Relaxed point defects in Ca2ZrPbO6 (R-3)

Each is one defect in a periodic cell, named by the atoms that it adds and removes. Nearby atoms may have rearranged, and its site needn't be the most stable one. Unless it was free, the lattice is the bulk crystal's, which may come from another functional.

One O vacancy (Ca16O47Pb8Zr8), relaxed in r2SCAN:
79
Lattice="11.2768 0 0 -16.9152 9.766 0 5.6384 -3.2553 10.2045" pbc="T T T"
Pb 2.784 1.635 0.274
Pb 8.426 1.61 0.267
Pb -11.267 6.518 0.289
Pb -5.552 6.668 0.532
O 9.21 -0.138 1.231
O 6.528 1.819 1.214
O 0.894 1.877 1.242
O -1.671 3.122 1.245
O -7.69 6.746 1.234
O -1.981 6.795 1.2
O -10.18 8.089 1.204
O 3.324 -0.237 1.253
O 3.953 3.083 1.288
O -4.908 4.643 1.311
O 0.697 4.747 1.262
Ca 5.559 0.011 2.14
Ca -0.058 0.086 2.233
Ca -2.832 4.863 2.153
Ca 2.818 4.865 2.166
Ca 5.65 3.232 3.03
Ca -0.017 3.287 3.038
Ca -8.503 8.136 2.976
Ca -14.006 8.117 3.131
O 1.657 0.155 3.937
O 7.286 0.208 3.934
O 4.625 1.317 3.922
O -0.979 1.35 3.948
O -6.802 5.053 3.948
O -1.17 5.093 3.929
O -9.438 6.221 3.945
O -3.821 6.25 3.909
O -11.917 8.238 3.928
O -6.306 8.24 3.903
O -3.481 3.359 3.956
O 2.119 3.353 3.958
Zr -2.824 1.633 4.844
Zr 2.811 1.631 4.825
Zr -11.256 6.504 4.835
Zr -5.652 6.508 4.813
Zr 0.003 0.006 5.397
Zr 5.647 0.008 5.374
Zr -2.812 4.886 5.381
Zr 2.818 4.877 5.387
O 11.954 -1.725 6.249
O 3.802 0.269 6.249
O 3.528 3.144 6.237
O -4.65 5.175 6.243
O -1.675 6.374 6.229
O 6.323 -1.717 6.254
O 9.446 0.28 6.278
O 1.154 1.448 6.266
O 6.802 1.452 6.267
O -2.135 3.168 6.271
O 0.979 5.17 6.264
O -7.306 6.343 6.266
Ca 2.817 -1.615 7.201
Ca 8.444 -1.617 7.201
Ca -5.614 3.265 7.2
Ca 0.006 3.282 7.313
Ca 2.816 1.605 8.031
Ca -0.045 6.53 8.029
Ca -5.603 6.571 8.025
Ca -2.766 1.644 8.085
O 1.766 3.413 8.874
O -0.95 4.69 8.933
O 4.459 -1.488 8.964
O 10.09 -1.509 9.007
O 1.869 -0.26 8.971
O 7.513 -0.226 8.99
O 4.872 1.799 9.006
O -4.001 3.335 8.974
O -6.47 4.688 8.954
O -3.533 6.638 8.957
O -9.24 6.658 8.984
O -0.71 1.864 9.106
Pb -8.373 4.875 9.786
Pb 5.607 0.014 9.946
Pb -2.805 4.855 9.914
Pb -0.014 0.055 9.977
